Relaxed surfaces of BiInO3 (Pna21)

Miller indices refer to the conventional cell with roughly a = 6.0 Å, b = 5.6 Å, c = 8.4 Å. A slab's termination, or an adsorbate's site, needn't be the most stable one. Unless it was free, the lattice is the bulk crystal's, which may come from another functional.

A (310) slab (24 Bi, 24 In and 72 O atoms), relaxed in r2SCAN:
120
Lattice="8.4374 0 0 0 17.898 0 0 0 26.9717" pbc="T T F"
O 6.577 17.794 7.326
Bi 8.223 16.607 7.398
Bi 4.077 7.15 8.318
O 4.484 9.299 8.42
O 6.568 11.864 8.374
O 2.772 11.978 8.369
O 4.314 1.812 8.63
O 0.662 0.18 8.69
O 7.577 15.112 8.673
In 6.419 9.904 8.927
In 2.457 10.021 8.946
In 6.134 0.902 9.011
O 2.913 5.178 9.001
O 2.239 7.888 9.046
In 2.531 0.899 9.121
O 6.417 4.935 9.087
Bi 8.363 12.66 9.108
Bi 8.221 3.936 9.243
O 0.363 10.452 9.347
O 7.238 8.078 9.529
Bi 4.179 12.543 9.841
Bi 4.107 3.716 10.013
O 4.524 14.707 10.004
O 7.163 2.32 10.273
O 3.141 17.254 10.288
O 2.197 2.569 10.351
O 4.506 6.979 10.415
In 6.519 15.253 10.501
O 6.608 17.399 10.485
O 0.257 5.477 10.642
In 6.562 6.385 10.623
In 2.226 6.322 10.675
In 2.624 15.306 10.827
O 2.34 13.222 10.942
O 3.037 10.382 10.977
O 7.328 13.254 10.963
O 6.503 10.173 11.078
Bi 8.416 9.125 11.176
O 0.552 15.871 11.189
Bi 0.129 0.069 11.287
O 3.01 4.696 11.943
Bi 4.191 8.85 12.034
O 4.561 2.128 12.097
O 6.471 4.768 12.221
Bi 4.316 17.808 12.194
O 2.343 7.701 12.272
O 7.233 7.392 12.433
In 6.627 11.752 12.426
In 6.582 2.659 12.452
O 0.392 11.056 12.526
In 2.434 11.726 12.545
In 2.351 2.654 12.551
O 4.596 12.381 12.576
O 6.637 15.416 12.721
O 2.348 0.52 12.914
O 0.286 3.104 12.911
O 3.121 15.645 12.851
Bi 0.152 14.454 13.003
O 7.326 0.632 13.132
Bi 8.34 5.407 13.139
Bi 4.121 5.201 13.833
O 3.107 9.975 13.84
Bi 4.371 14.051 13.969
O 4.505 7.504 14.061
O 6.567 10.087 14.058
O 7.339 12.86 14.121
O 2.419 13.089 14.251
In 6.57 7.954 14.42
O 0.377 16.125 14.396
In 6.653 16.779 14.427
O 4.611 17.449 14.446
O 3.014 3.215 14.539
In 2.363 7.949 14.519
In 2.408 16.753 14.546
O 6.562 2.906 14.699
O 2.252 5.84 14.751
Bi 0.098 10.697 14.777
Bi 8.41 1.758 14.938
O 0.342 8.479 14.875
O 7.229 5.911 15.028
Bi 4.348 10.538 15.685
Bi 4.197 1.482 15.796
O 4.771 12.635 15.783
O 2.285 0.435 15.893
O 7.256 0.225 15.995
O 3.11 15.252 16.009
O 6.559 15.284 16.03
In 6.842 13.199 16.144
In 2.344 4.222 16.349
In 6.445 4.285 16.297
O 4.476 5.13 16.33
O 2.389 11.107 16.487
In 2.3 13.253 16.471
O 0.287 3.628 16.556
O 6.416 8.038 16.621
O 2.944 8.287 16.699
O 7.36 11.251 16.684
Bi 8.326 6.891 16.959
O 0.305 13.799 16.967
Bi 8.397 15.962 17.131
O 3.019 2.529 17.443
O 4.582 0.156 17.624
Bi 4.002 6.671 17.729
O 6.458 2.72 17.925
O 2.198 5.672 17.885
In 6.749 9.709 17.85
Bi 4.144 15.845 17.864
In 6.675 0.586 18.026
In 2.2 0.704 18.045
O 7.131 5.429 17.971
In 1.916 9.706 17.961
O 0.095 8.795 18.342
O 4.881 10.427 18.281
O 3.358 13.393 18.299
O 0.265 1.308 18.551
O 6.991 16.528 18.603
O 2.35 16.642 18.597
Bi 8.296 3.457 18.654
O 2.358 10.712 19.646
Bi 4.005 11.898 19.574
